Relaxed point defects in CdCu2O4 (I41/amd)

Each is one defect in a periodic cell, named by the atoms that it adds and removes. Nearby atoms may have rearranged, and its site needn't be the most stable one. Unless it was free, the lattice is the bulk crystal's, which may come from another functional.

One O vacancy (Cd10Cu20O39, charge +2), loosely relaxed in r2SCAN:
69
Lattice="8.1784 2.7261 -5.7658 -2.7261 8.1784 -5.7658 8.1784 2.7261 5.7658" pbc="T T T"
Cd 5.456 9.303 -10.121
O 8.278 11.007 -8.917
Cu 6.802 6.792 -8.587
O 5.435 8.004 -8.418
Cd 8.213 9.637 -7.276
Cd 2.702 9.564 -7.181
O 6.636 6.789 -5.965
O 9.721 6.816 -5.955
O 1.224 6.826 -5.905
O 4.197 6.801 -5.938
O 9.664 12.253 -5.885
O 12.084 12.257 -5.872
Cu 5.424 8.161 -5.846
Cu 5.489 10.877 -5.76
Cu 5.411 5.45 -5.738
Cu 0.013 8.181 -5.684
O 6.698 9.475 -5.674
Cu 10.88 10.886 -5.745
O 4.252 9.541 -5.636
O 9.67 9.487 -5.63
O 6.65 4.106 -5.47
Cd 8.167 7.543 -4.634
Cd 2.73 6.826 -4.302
Cu 6.764 4.05 -3.364
Cu 9.567 4.077 -3.348
O 8.176 3 -3.107
O 5.433 5.285 -3.139
O 10.906 5.298 -3.137
O 5.352 2.815 -3.04
O -0.029 5.29 -3.004
O 10.884 8.306 -2.978
O 10.903 10.732 -2.966
Cu 1.345 4.089 -2.859
Cu 4.052 4.083 -2.876
O 5.459 8.339 -2.925
Cu 1.393 9.549 -2.918
O 5.462 10.773 -2.864
Cu 9.545 9.531 -2.752
Cu 12.256 9.507 -2.814
Cu 4.096 9.555 -2.783
O 2.699 2.869 -2.686
O 2.709 5.314 -2.72
O 2.737 8.335 -2.707
O 13.624 8.29 -2.706
Cu 6.808 9.552 -2.709
O 8.168 8.296 -2.649
O 8.187 10.761 -2.633
Cd 5.457 6.71 -1.457
Cd 10.934 6.722 -1.461
O 3.991 4.09 -0.164
O 7.01 4.06 -0.144
O 9.424 4.062 -0.137
O 6.986 9.54 -0.12
Cu 2.762 2.746 0.037
Cu 2.764 5.447 -0.037
Cu 8.209 5.428 0.031
Cu 8.2 8.166 0.002
Cu 13.601 5.435 0.07
O 3.955 6.824 0.146
O 6.986 6.79 0.119
O 9.415 6.798 0.129
O 3.963 1.373 0.203
O 12.383 6.8 0.174
O 1.514 1.407 0.294
Cd 5.492 4.073 1.451
Cd 10.904 4.066 1.507
O 8.168 5.582 2.78
O 5.453 2.599 3.08
Cd 8.175 4.159 4.439

One O vacancy (Cd10Cu20O39, charge +1, atomic moments summing to 0.9 μB), relaxed in r2SCAN:
69
Lattice="8.1784 2.7261 -5.7658 -2.7261 8.1784 -5.7658 8.1784 2.7261 5.7658" pbc="T T T"
Cd 5.459 9.322 -10.124
O 8.285 11.002 -8.923
Cu 6.801 6.793 -8.586
O 5.436 8.012 -8.425
Cd 8.208 9.642 -7.28
Cd 2.708 9.582 -7.187
O 6.637 6.788 -5.963
O 9.721 6.809 -5.955
O 1.231 6.818 -5.906
O 4.195 6.802 -5.934
O 9.66 12.243 -5.891
O 12.083 12.253 -5.878
Cu 5.424 8.16 -5.839
Cu 10.88 10.881 -5.753
Cu 5.412 5.446 -5.729
Cu 0.018 8.175 -5.696
O 6.7 9.475 -5.669
Cu 5.49 10.879 -5.744
O 4.25 9.541 -5.631
O 9.67 9.481 -5.635
O 6.646 4.092 -5.478
Cd 8.169 7.523 -4.627
Cd 2.732 6.826 -4.295
Cu 6.766 4.053 -3.322
Cu 9.567 4.082 -3.322
O 5.337 2.804 -3.061
O 8.179 2.996 -3.105
O 5.42 5.308 -3.132
O 10.921 5.324 -3.137
O -0.029 5.291 -2.999
O 10.884 8.313 -2.972
O 10.899 10.739 -2.961
Cu 1.345 4.087 -2.854
Cu 4.059 4.085 -2.88
O 5.459 8.343 -2.923
O 5.462 10.777 -2.881
Cu 9.543 9.536 -2.757
Cu 12.254 9.515 -2.816
Cu 4.094 9.557 -2.791
O 2.701 2.871 -2.685
O 2.706 5.313 -2.718
O 2.735 8.337 -2.709
O 8.168 8.296 -2.654
O 13.619 8.293 -2.7
Cu 6.807 9.557 -2.721
O 8.185 10.766 -2.636
Cd 5.457 6.707 -1.46
Cd 10.94 6.72 -1.463
O 3.993 4.086 -0.166
O 7.008 4.063 -0.129
O 9.426 4.065 -0.118
O 6.987 9.536 -0.131
Cu 2.762 2.736 0.037
Cu 2.764 5.441 -0.044
Cu 8.21 5.429 0.037
Cu 8.202 8.165 -0.004
Cu 13.597 5.431 0.061
O 3.954 6.819 0.143
O 6.986 6.791 0.119
O 9.417 6.798 0.128
O 3.966 1.367 0.195
O 12.383 6.798 0.173
O 1.518 1.39 0.282
Cd 5.48 4.078 1.457
Cd 10.919 4.075 1.512
Cu 4.11 1.374 2.843
O 8.166 5.581 2.788
O 5.453 2.6 3.075
Cd 8.171 4.146 4.439

One Cu vacancy (Cd10Cu19O40, charge -3), relaxed in r2SCAN:
69
Lattice="8.1784 2.7261 -5.7658 -2.7261 8.1784 -5.7658 8.1784 2.7261 5.7658" pbc="T T T"
Cd 5.447 9.541 -10.094
O 8.156 11.066 -8.664
O 5.437 8.021 -8.515
Cd 3.04 9.595 -7.066
Cd 7.903 9.623 -7.043
O 6.673 6.56 -6.061
O 4.24 6.578 -6.049
O 9.686 6.844 -5.968
O 1.254 6.98 -5.912
O 9.64 12.153 -5.867
O 12.111 12.172 -5.893
Cu 5.446 5.245 -5.848
Cu 0.033 8.312 -5.788
Cu 5.464 7.927 -5.725
Cu 10.885 10.832 -5.748
O 6.674 3.897 -5.641
O 9.659 9.497 -5.621
O 4.092 9.027 -5.299
O 6.843 9.021 -5.295
Cd 2.857 7.012 -4.396
Cd 8.091 7.107 -4.45
O 5.434 5.299 -3.153
O 10.93 5.319 -3.138
Cu 4.088 4.068 -2.98
O 8.171 5.361 -3.04
O 5.444 10.735 -2.997
O 2.697 2.88 -2.857
O 5.485 2.855 -2.928
Cu -1.363 4.091 -2.885
Cu 1.362 4.137 -2.92
Cu 6.827 4.116 -2.927
Cu 9.532 4.136 -2.915
O 2.759 5.326 -2.901
O -0.026 5.353 -2.893
O 10.873 8.307 -2.868
O 13.657 8.281 -2.875
Cu 4.099 9.498 -2.854
O 10.934 10.753 -2.909
O 8.187 2.898 -2.771
Cu 6.805 9.517 -2.843
Cu 12.269 9.496 -2.847
Cu 9.544 9.565 -2.788
O 8.147 10.777 -2.841
O 5.46 8.273 -2.728
O 2.701 8.314 -2.632
O 8.197 8.333 -2.617
Cd 10.774 6.622 -1.374
Cd 5.54 6.527 -1.321
O 6.788 4.606 -0.475
O 9.539 4.6 -0.471
O 3.971 4.128 -0.15
O 6.957 9.727 -0.128
Cu 2.745 2.793 -0.021
Cu 13.597 5.313 0.017
Cu 2.726 5.449 -0.004
Cu 8.167 5.701 -0.046
O 1.519 1.453 0.124
O 3.99 1.472 0.097
O 12.376 6.646 0.143
Cu 8.186 8.381 0.081
O 3.944 6.78 0.197
O 9.392 7.048 0.28
O 6.958 7.066 0.292
Cd 5.724 4.014 1.276
Cd 10.593 4.042 1.299
O 8.193 5.613 2.746
Cu 4.089 1.364 2.879
O 5.474 2.567 2.894
Cd 8.182 4.095 4.324

One Cu vacancy (Cd10Cu19O40, charge -2, atomic moments summing to 0.9 μB), relaxed in r2SCAN:
69
Lattice="8.1784 2.7261 -5.7658 -2.7261 8.1784 -5.7658 8.1784 2.7261 5.7658" pbc="T T T"
Cd 5.448 9.537 -10.092
O 8.157 11.065 -8.665
O 5.44 8.023 -8.506
Cd 3.006 9.591 -7.077
Cd 7.935 9.615 -7.052
O 6.671 6.569 -6.058
O 4.24 6.589 -6.049
O 9.686 6.843 -5.971
O 1.252 6.972 -5.916
O 9.646 12.161 -5.878
O 12.112 12.179 -5.9
Cu 5.444 5.255 -5.84
Cu 0.029 8.305 -5.786
Cu 5.464 7.937 -5.722
Cu 10.888 10.837 -5.747
O 6.673 3.911 -5.631
O 9.663 9.501 -5.609
O 4.077 9.014 -5.307
O 6.854 9.007 -5.299
Cd 2.844 6.994 -4.39
Cd 8.104 7.081 -4.441
O 5.434 5.298 -3.139
O 10.926 5.317 -3.127
Cu 4.085 4.068 -2.976
O 8.17 5.357 -3.016
O 5.446 10.735 -3.006
O 2.695 2.879 -2.857
O 5.482 2.856 -2.929
Cu 1.359 4.133 -2.922
Cu 6.824 4.114 -2.917
Cu 9.532 4.131 -2.908
O -0.026 5.348 -2.896
O 2.755 5.322 -2.896
O 10.876 8.31 -2.874
O 13.657 8.285 -2.873
Cu 4.099 9.502 -2.86
Cu 6.807 9.519 -2.852
O 10.936 10.754 -2.91
O 8.185 2.898 -2.76
O 5.46 8.277 -2.752
Cu 12.271 9.5 -2.845
Cu 9.547 9.565 -2.792
O 8.15 10.776 -2.84
O 2.704 8.316 -2.643
O 8.198 8.335 -2.63
Cd 10.788 6.64 -1.38
Cd 5.526 6.553 -1.33
O 6.774 4.621 -0.472
O 9.554 4.614 -0.463
O 3.968 4.126 -0.161
O 6.958 9.715 -0.137
Cu 2.743 2.79 -0.021
Cu 13.601 5.322 0.016
Cu 2.726 5.45 -0.004
Cu 8.166 5.689 -0.05
O 1.518 1.448 0.132
O 3.984 1.466 0.108
O 12.379 6.655 0.148
Cu 8.187 8.371 0.072
O 3.944 6.783 0.202
O 9.391 7.036 0.28
O 6.96 7.057 0.289
Cd 5.693 4.02 1.284
Cd 10.626 4.044 1.309
O 8.191 5.609 2.737
Cu 4.089 1.364 2.879
O 5.473 2.568 2.896
Cu 6.815 6.817 2.881
Cd 8.182 4.098 4.324

One interstitial O atom (Cd10Cu20O41, charge -2, atomic moments summing to 1.9 μB), loosely relaxed in r2SCAN:
71
Lattice="8.1784 2.7261 -5.7658 -2.7261 8.1784 -5.7658 8.1784 2.7261 5.7658" pbc="T T T"
Cd 5.321 9.277 -10.093
O 8.079 11.039 -8.888
Cu 6.774 6.746 -8.509
O 5.404 7.946 -8.43
Cd 8.188 9.521 -7.287
Cd 2.732 9.574 -7.161
Cu 10.959 11.107 -6.147
O 4.29 6.94 -5.958
O 9.764 6.908 -5.973
O 12.189 12.494 -6.037
O 9.77 9.777 -5.874
Cu 5.514 5.577 -5.757
O 1.171 6.884 -5.759
O 6.745 6.94 -5.803
Cu 5.515 8.295 -5.75
Cu -0.054 8.241 -5.67
O 4.289 9.655 -5.654
O 6.738 9.666 -5.633
O 6.728 4.224 -5.529
Cd 2.849 6.67 -4.344
Cd 8.434 6.824 -4.318
O 11.907 8.668 -4.347
O 5.325 8.331 -3.227
O 5.399 2.8 -3.095
O 10.768 5.306 -3.059
Cu 3.977 9.568 -3.072
O 5.364 10.774 -3.135
Cu 6.748 4.033 -2.981
Cu 9.433 4.052 -2.972
O -0.058 5.252 -3.025
O 5.398 5.262 -3.048
Cu 6.685 9.516 -2.966
Cu 1.314 4.029 -2.883
O 2.615 8.361 -2.944
O 2.69 2.802 -2.804
O 8.099 2.81 -2.847
Cu 4.044 4.035 -2.85
O 8.075 5.278 -2.779
O 10.686 10.646 -2.757
O 2.67 5.259 -2.701
O 8.033 10.692 -2.664
O 7.938 8.211 -2.65
Cu 12.15 9.349 -2.582
Cu 9.367 9.432 -2.516
O 13.726 8.186 -2.403
O 10.651 8.208 -2.26
Cd 5.941 6.863 -1.668
Cd 10.893 6.345 -1.167
O 4.008 7.108 -0.691
O 4.058 3.986 -0.448
Cu 2.917 5.598 -0.285
O 12.435 4.297 -0.185
Cu 2.74 2.784 -0.118
Cu 8.229 2.844 0.04
O 6.993 4.182 -0.044
O 9.458 4.218 -0.016
O 6.925 9.571 -0.033
O 1.471 1.454 0.141
Cu 13.679 5.612 0.067
O 3.91 1.399 0.152
Cu 8.192 5.528 0.205
O 12.452 6.959 0.244
Cu 8.166 8.241 0.172
O 6.943 6.866 0.258
O 9.398 6.891 0.368
Cd 5.303 4.309 1.415
Cd 11.122 3.867 1.48
Cu 3.981 1.376 2.689
O 5.336 2.596 2.829
O 8.141 5.536 2.816
Cd 8.145 3.949 4.339

One interstitial O atom (Cd10Cu20O41, charge -1, atomic moments summing to 2.8 μB), loosely relaxed in r2SCAN:
71
Lattice="8.1784 2.7261 -5.7658 -2.7261 8.1784 -5.7658 8.1784 2.7261 5.7658" pbc="T T T"
Cd 5.308 9.384 -10.081
O 8.106 11.085 -8.864
Cu 6.738 6.769 -8.518
O 5.366 7.984 -8.418
Cd 8.113 9.577 -7.278
Cd 2.697 9.663 -7.122
Cu 10.951 11.052 -6.142
O 9.737 6.812 -6.002
O 12.163 12.456 -6.034
O 9.78 9.684 -5.944
O 1.182 6.809 -5.762
O 4.252 6.903 -5.807
O 6.702 6.905 -5.808
Cu 5.474 5.547 -5.683
Cu -0.053 8.159 -5.656
Cu 5.477 8.257 -5.691
O 4.253 9.622 -5.6
O 6.706 9.62 -5.612
O 6.693 4.189 -5.539
O 12.058 8.768 -4.638
Cd 8.396 6.856 -4.352
Cd 2.766 6.725 -4.24
O 5.384 8.377 -3.176
O 5.41 2.812 -3.103
O 10.793 5.352 -3.057
O 5.412 10.808 -3.106
Cu 6.76 4.05 -2.964
O -0.078 5.255 -2.994
O 5.396 5.263 -3.035
Cu 4.019 9.606 -3.032
Cu 6.746 9.564 -2.957
Cu 4.041 4.036 -2.851
Cu 9.456 4.098 -2.946
O 2.647 8.411 -2.858
O 2.67 2.812 -2.796
O 8.129 2.845 -2.808
Cu 1.292 4.034 -2.833
O 8.078 5.313 -2.781
O 8.028 8.274 -2.686
O 8.109 10.738 -2.664
O 10.804 10.688 -2.744
O 2.661 5.257 -2.61
Cu 9.443 9.483 -2.584
Cu 12.177 9.463 -2.615
O 10.773 8.268 -2.497
O 13.599 8.269 -2.446
Cd 5.971 6.875 -1.671
Cd 10.913 6.511 -1.228
O 4.024 7.073 -0.702
O 4.039 3.871 -0.447
Cu 2.876 5.498 -0.428
O 12.427 4.232 -0.185
Cu 2.721 2.695 -0.077
O 6.981 4.141 -0.08
O 9.434 4.151 -0.079
Cu 8.202 2.793 0.034
O 6.923 9.499 -0.032
Cu 13.648 5.57 0.056
O 3.9 1.319 0.191
O 1.459 1.362 0.192
Cu 8.195 5.474 0.162
Cu 8.165 8.176 0.18
O 6.948 6.807 0.26
O 9.407 6.834 0.345
O 12.424 6.914 0.282
Cd 11.038 3.94 1.448
Cd 5.303 4.301 1.373
Cu 4.01 1.423 2.731
O 8.097 5.553 2.812
O 5.373 2.643 2.851
Cd 8.149 3.99 4.366

One interstitial Cu atom (Cd10Cu21O40, charge +3), relaxed in r2SCAN:
71
Lattice="8.1784 2.7261 -5.7658 -2.7261 8.1784 -5.7658 8.1784 2.7261 5.7658" pbc="T T T"
Cd 5.403 9.606 -10.048
O 8.22 11.035 -8.835
O 5.442 8.022 -8.541
Cd 8.136 9.543 -7.241
Cd 2.69 9.55 -7.109
O 6.619 6.853 -6.168
Cu 5.349 5.495 -6.114
O 4.154 6.895 -6.073
O 1.184 6.856 -5.914
Cu 5.43 8.219 -5.865
O 9.721 12.296 -5.918
O 12.132 12.326 -5.915
O 6.642 4.207 -5.829
O 9.731 6.904 -5.825
Cu 10.937 10.939 -5.781
Cu -0.047 8.2 -5.699
O 9.744 9.516 -5.706
O 6.693 9.529 -5.606
O 4.256 9.577 -5.583
Cd 7.351 5.965 -4.368
Cd 2.76 6.783 -4.368
Cu 9.149 7.77 -4.317
O 0.02 5.306 -3.058
O 10.937 5.291 -3.072
O 5.491 8.286 -3.143
O 5.462 10.729 -3.114
O 10.809 8.363 -2.957
Cu 4.111 9.507 -2.955
Cu 6.826 9.542 -3.001
O 10.888 10.82 -2.978
O 5.519 2.873 -2.925
Cu 1.406 4.108 -2.918
Cu 1.404 9.525 -2.916
Cu 12.239 9.561 -2.926
Cu 4.164 4.109 -2.829
Cu 9.603 4.055 -2.835
O 5.595 5.299 -2.849
O 2.757 8.3 -2.769
O 8.222 8.349 -2.838
O 13.599 8.34 -2.78
O 2.785 2.913 -2.713
O 2.785 5.32 -2.726
Cu 9.531 9.651 -2.672
O 8.118 10.819 -2.682
O 8.27 2.811 -2.58
Cu 6.885 4.017 -2.551
O 8.256 5.277 -2.562
Cd 10.781 6.704 -1.442
Cd 5.568 6.997 -1.393
O 3.999 4.061 -0.187
Cu 2.847 5.492 -0.19
O 7.009 4.106 -0.114
O 9.438 4.119 -0.077
Cu 13.634 5.51 -0.074
O 6.938 9.541 -0.097
O 12.39 6.854 0.036
Cu 8.223 2.747 0.056
Cu 2.721 2.755 0.08
Cu 8.212 5.472 0.112
O 4.002 6.867 0.115
Cu 8.18 8.207 0.105
O 1.459 1.41 0.219
O 3.899 1.379 0.213
O 6.987 6.827 0.26
O 9.419 6.857 0.25
Cd 5.469 4.068 1.441
Cd 10.995 4.133 1.47
O 8.216 5.614 2.722
Cu 6.823 6.816 2.84
O 5.493 2.55 3.017
Cd 8.318 4.026 4.241

One interstitial Cu atom (Cd10Cu21O40, charge +1, atomic moments summing to 1.9 μB), loosely relaxed in r2SCAN:
71
Lattice="8.1784 2.7261 -5.7658 -2.7261 8.1784 -5.7658 8.1784 2.7261 5.7658" pbc="T T T"
Cd 5.455 9.511 -10.124
O 8.131 11.055 -9.018
O 5.549 8.034 -8.521
Cd 8.156 9.541 -7.513
Cd 2.813 9.57 -7.164
O 1.222 6.821 -6.044
O 4.295 6.845 -5.886
O 6.722 6.788 -5.859
O 9.663 6.809 -5.874
O 12.073 12.26 -5.884
Cu -0.007 8.19 -5.824
Cu 5.536 8.166 -5.75
Cu 10.86 8.176 -5.759
O 9.6 9.549 -5.811
Cu 10.846 10.927 -5.756
O 9.649 12.302 -5.842
Cu 5.475 5.453 -5.71
O 6.804 9.537 -5.74
Cu 5.526 10.907 -5.739
O 6.677 4.084 -5.553
O 4.332 9.532 -5.59
Cu 8.256 9.504 -4.506
Cd 2.71 6.843 -4.383
Cd 8.199 6.602 -4.245
O 0.051 5.304 -3.25
O 10.825 5.306 -3.094
O 5.422 2.879 -2.992
O 5.497 5.312 -3.001
Cu 1.406 4.128 -2.926
Cu 9.505 4.054 -2.919
O 5.333 8.335 -2.917
O 11.016 8.297 -2.924
O 5.331 10.779 -2.906
O 11.01 10.772 -2.93
Cu 6.811 4.047 -2.827
Cu 4.106 4.142 -2.836
O 2.741 5.372 -2.75
O 2.62 8.322 -2.769
O 8.074 8.313 -2.804
Cu 12.342 9.537 -2.819
Cu 3.983 9.553 -2.807
O 8.092 10.771 -2.776
O 8.172 2.812 -2.73
O 13.729 8.323 -2.708
Cu 6.677 9.556 -2.657
O 2.751 2.942 -2.611
O 8.168 5.246 -2.6
Cu 9.612 9.53 -2.562
Cd 10.998 6.72 -1.442
Cd 5.406 6.781 -1.396
O 6.952 9.536 -0.222
O 6.998 4.045 -0.084
O 3.926 4.126 -0.1
O 9.437 4.1 -0.109
Cu 8.18 8.169 -0.053
Cu 2.725 2.731 -0.007
Cu 8.194 5.447 -0.005
O 1.504 1.374 0.102
O 3.946 1.369 0.115
Cu 13.615 5.465 0.066
O 6.968 6.804 0.135
O 9.407 6.814 0.08
O 3.874 6.83 0.154
O 12.414 6.836 0.221
Cd 5.445 4.103 1.478
Cd 10.884 4.274 1.535
O 8.26 5.601 2.671
Cu 4.019 1.37 2.779
Cu 6.878 6.812 2.782
O 5.341 2.591 3.056
Cd 8.115 4.209 4.333

One interstitial Cu atom (Cd10Cu21O40, charge +2, atomic moments summing to 1 μB), relaxed in r2SCAN:
71
Lattice="8.1784 2.7261 -5.7658 -2.7261 8.1784 -5.7658 8.1784 2.7261 5.7658" pbc="T T T"
Cd 5.44 9.538 -10.123
O 8.151 11.093 -9.021
O 5.532 8.034 -8.526
Cd 8.153 9.543 -7.564
Cd 2.777 9.628 -7.123
O 1.218 6.824 -5.989
O 4.275 6.836 -5.894
O 6.702 6.786 -5.89
O 9.649 6.803 -5.904
O 12.078 12.253 -5.897
Cu -0.008 8.187 -5.775
Cu 5.515 8.163 -5.775
Cu 10.842 8.174 -5.776
O 6.773 9.537 -5.813
O 9.581 9.549 -5.837
Cu 5.514 10.913 -5.76
Cu 10.839 10.924 -5.788
Cu 5.461 5.449 -5.718
O 4.322 9.537 -5.58
O 6.671 4.087 -5.545
Cu 8.189 9.501 -4.573
Cd 2.728 6.825 -4.355
Cd 8.183 6.582 -4.292
O 0.036 5.269 -3.256
O 10.858 5.338 -3.092
O 5.44 2.872 -3.002
O 5.476 5.307 -3.003
Cu 1.392 4.091 -2.926
Cu 9.521 4.091 -2.921
O 5.417 8.336 -2.873
O 10.948 8.355 -2.863
O 5.414 10.741 -2.872
O 10.947 10.76 -2.863
Cu 4.1 4.116 -2.843
Cu 6.815 4.062 -2.835
O 2.654 8.332 -2.76
O 8.185 8.335 -2.811
Cu 4.034 9.541 -2.8
Cu 12.328 9.554 -2.794
O 8.177 10.759 -2.781
O 8.191 2.843 -2.738
O 2.726 5.335 -2.742
O 13.684 8.324 -2.716
O 2.747 2.901 -2.619
O 8.166 5.28 -2.61
Cu 6.759 9.542 -2.614
Cu 9.603 9.554 -2.61
Cd 5.403 6.741 -1.367
Cd 10.967 6.708 -1.411
O 6.957 9.536 -0.22
O 3.912 4.126 -0.104
O 6.991 4.055 -0.101
O 9.433 4.103 -0.128
O 12.378 4.125 -0.127
Cu 2.713 2.731 -0.003
Cu 8.191 5.45 -0.001
Cu 13.619 5.462 0.047
Cu 8.185 8.174 -0.009
O 1.497 1.37 0.123
O 9.406 6.813 0.122
O 3.935 1.376 0.158
O 3.853 6.824 0.171
O 6.968 6.806 0.152
O 12.41 6.824 0.223
Cd 5.448 4.096 1.46
Cd 10.903 4.292 1.483
O 8.229 5.573 2.672
Cu 4.051 1.393 2.782
Cu 6.859 6.793 2.78
O 5.403 2.591 3.049
Cd 8.115 4.202 4.352

One interstitial Cd atom (Cd11Cu20O40, charge +2), loosely relaxed in r2SCAN:
71
Lattice="8.1784 2.7261 -5.7658 -2.7261 8.1784 -5.7658 8.1784 2.7261 5.7658" pbc="T T T"
Cd 5.439 9.567 -10.021
O 8.172 11.126 -8.944
O 5.458 8.047 -8.46
Cd 8.208 9.62 -7.442
Cd 2.753 9.559 -7.125
Cu 5.458 5.473 -5.889
O 4.251 6.836 -5.92
O 6.742 6.82 -5.91
O 9.669 6.854 -5.899
O 9.728 12.289 -5.88
O 12.15 12.281 -5.883
O 6.711 4.124 -5.845
O 1.213 6.868 -5.849
Cu 5.484 8.178 -5.823
O 6.758 9.508 -5.756
O 9.705 9.546 -5.812
Cu 10.936 10.924 -5.792
Cu -0.016 8.213 -5.704
Cu 5.525 10.905 -5.701
O 4.297 9.538 -5.597
Cd 8.127 5.436 -4.686
Cd 8.275 8.213 -4.684
Cd 2.781 6.793 -4.308
O 5.459 10.718 -3.187
O 0.003 5.31 -3.134
O 5.47 2.863 -2.964
O 10.888 5.34 -3.009
O 5.474 8.321 -3.012
O 10.882 10.801 -2.96
Cu 1.373 4.101 -2.943
Cu 4.101 4.084 -2.851
O 5.493 5.269 -2.942
O 10.862 8.393 -2.935
Cu 4.088 9.528 -2.943
O 2.706 8.344 -2.76
Cu 12.252 9.578 -2.848
O 2.723 2.883 -2.7
Cu 9.569 4.102 -2.708
O 2.737 5.307 -2.712
O 13.617 8.355 -2.712
Cu 6.791 9.564 -2.734
O 8.222 2.853 -2.602
Cu 6.817 4.048 -2.629
Cu 9.54 9.613 -2.621
O 8.134 10.813 -2.606
O 8.178 5.307 -2.526
O 8.174 8.358 -2.527
Cd 5.556 6.84 -1.42
Cd 10.875 6.819 -1.417
O 3.983 4.108 -0.147
O 7.026 4.077 -0.081
O 9.458 4.098 -0.073
Cu 2.781 5.474 -0.107
O 6.956 9.569 -0.074
O 1.48 1.435 0.018
Cu 2.75 2.769 -0.045
Cu 13.664 5.468 -0.025
Cu 8.228 5.467 0.082
O 3.974 6.832 0.11
O 12.45 6.835 0.108
Cu 8.188 8.205 0.087
O 3.935 1.406 0.178
O 6.991 6.818 0.207
O 9.427 6.855 0.212
Cd 5.47 4.142 1.459
Cd 10.998 4.089 1.504
O 8.178 5.624 2.62
Cu 4.1 1.409 2.81
Cu 6.81 6.83 2.836
O 5.478 2.59 3.005
Cd 8.261 4.044 4.08

One interstitial Cd atom (Cd11Cu20O40, charge +1, atomic moments summing to 0.9 μB), relaxed in r2SCAN:
71
Lattice="8.1784 2.7261 -5.7658 -2.7261 8.1784 -5.7658 8.1784 2.7261 5.7658" pbc="T T T"
Cd 5.432 9.572 -10.03
O 8.174 11.123 -8.942
O 5.461 8.047 -8.467
Cd 8.208 9.623 -7.431
Cd 2.749 9.559 -7.112
Cu 5.457 5.475 -5.886
O 4.239 6.838 -5.933
O 6.753 6.826 -5.906
O 9.659 6.848 -5.893
O 1.216 6.852 -5.854
O 9.717 12.284 -5.888
O 12.158 12.276 -5.889
O 6.718 4.117 -5.834
Cu 5.481 8.18 -5.824
O 6.76 9.52 -5.755
O 9.697 9.55 -5.807
Cu 10.935 10.922 -5.788
Cu -0.016 8.201 -5.703
Cu 5.522 10.916 -5.704
O 4.292 9.546 -5.593
Cd 8.132 5.441 -4.7
Cd 8.267 8.214 -4.697
Cd 2.788 6.789 -4.322
O 5.457 10.722 -3.183
O 0.007 5.311 -3.13
O 5.471 2.864 -2.955
O 10.893 5.341 -3.002
O 5.474 8.319 -3.01
Cu 4.088 9.528 -2.952
O 10.889 10.804 -2.955
Cu 1.375 4.101 -2.939
O 5.492 5.276 -2.931
O 10.867 8.391 -2.93
Cu 4.103 4.088 -2.844
O 2.707 8.341 -2.77
Cu 12.255 9.578 -2.847
O 2.726 2.883 -2.706
Cu 9.571 4.104 -2.709
O 2.738 5.31 -2.715
O 13.62 8.353 -2.717
Cu 6.79 9.566 -2.734
O 8.222 2.855 -2.606
Cu 6.817 4.053 -2.628
Cu 9.543 9.613 -2.622
O 8.136 10.815 -2.615
O 8.18 5.31 -2.535
O 8.174 8.359 -2.534
Cd 5.537 6.847 -1.407
Cd 10.891 6.82 -1.406
O 3.991 4.105 -0.156
O 7.018 4.093 -0.084
O 9.463 4.113 -0.082
Cu 2.781 5.47 -0.103
O 6.948 9.553 -0.078
O 1.474 1.421 0.023
Cu 2.753 2.763 -0.043
Cu 13.663 5.463 -0.022
Cu 8.227 5.471 0.079
O 3.977 6.835 0.127
O 12.446 6.829 0.12
Cu 8.187 8.199 0.084
O 3.939 1.394 0.185
O 6.986 6.816 0.21
O 9.43 6.854 0.211
Cd 5.46 4.142 1.447
Cd 10.998 4.09 1.493
O 8.182 5.621 2.626
Cu 4.101 1.407 2.807
Cu 6.814 6.829 2.838
O 5.479 2.59 2.997
Cd 8.252 4.041 4.095

O in place of one Cu atom (Cd10Cu19O41, charge +1), loosely relaxed in r2SCAN:
70
Lattice="8.1784 2.7261 -5.7658 -2.7261 8.1784 -5.7658 8.1784 2.7261 5.7658" pbc="T T T"
Cd 5.354 9.423 -10.068
O 8.199 11.037 -8.802
Cu 6.84 6.797 -8.591
O 5.47 8.01 -8.427
Cd 2.569 9.568 -7.271
Cd 8.052 9.622 -7.154
O 1.117 6.807 -5.879
O 6.576 6.771 -5.896
O 9.709 6.812 -5.946
O 4.175 6.947 -5.889
O 9.668 12.229 -5.875
O 12.077 12.301 -5.904
Cu 5.33 5.476 -5.762
Cu 10.903 10.898 -5.761
Cu -0.06 8.183 -5.734
Cu 5.506 8.23 -5.7
O 9.711 9.522 -5.653
O 4.341 9.801 -5.694
O 6.561 4.118 -5.6
O 6.979 9.175 -5.355
Cd 8.163 7.055 -4.402
Cd 2.64 6.763 -4.322
O 10.971 5.296 -3.159
O 5.502 2.868 -3.086
O 5.444 5.303 -3.065
Cu 4.1 4.058 -2.97
Cu 6.843 4.126 -3.036
Cu 9.573 4.117 -2.999
O 5.474 8.328 -3.016
O 10.951 10.707 -2.965
O 5.478 10.76 -2.973
O 8.201 2.935 -2.895
Cu 1.378 4.06 -2.851
O 0.018 5.289 -2.938
O 8.2 5.351 -2.929
Cu 1.399 9.517 -2.907
Cu 6.843 9.544 -2.863
O 2.747 2.832 -2.835
O 10.926 8.274 -2.845
Cu 4.121 9.539 -2.847
Cu 9.575 9.511 -2.793
O 2.749 5.267 -2.744
O 2.763 8.308 -2.749
O 13.673 8.286 -2.66
Cu 12.294 9.491 -2.744
O 8.222 10.759 -2.742
O 8.195 8.32 -2.625
Cd 5.427 6.796 -1.465
Cd 10.799 6.563 -1.391
O 9.72 4.554 -0.46
O 7.88 2.732 -0.246
O 3.984 4.076 -0.163
O 7.108 3.912 -0.094
Cu 2.749 5.449 -0.05
O 6.867 9.572 -0.12
Cu 2.734 2.731 0.012
Cu 8.247 5.459 -0.04
Cu 13.556 5.456 0.047
Cu 8.054 8.185 0.021
O 3.952 6.813 0.143
O 3.936 1.34 0.16
O 1.492 1.396 0.159
O 6.897 6.714 0.173
O 12.314 6.818 0.183
O 9.298 6.909 0.194
Cd 10.694 3.944 1.35
Cd 5.363 4.102 1.496
O 8.192 5.572 2.777
O 5.475 2.563 3.029
Cd 8.102 4.072 4.388
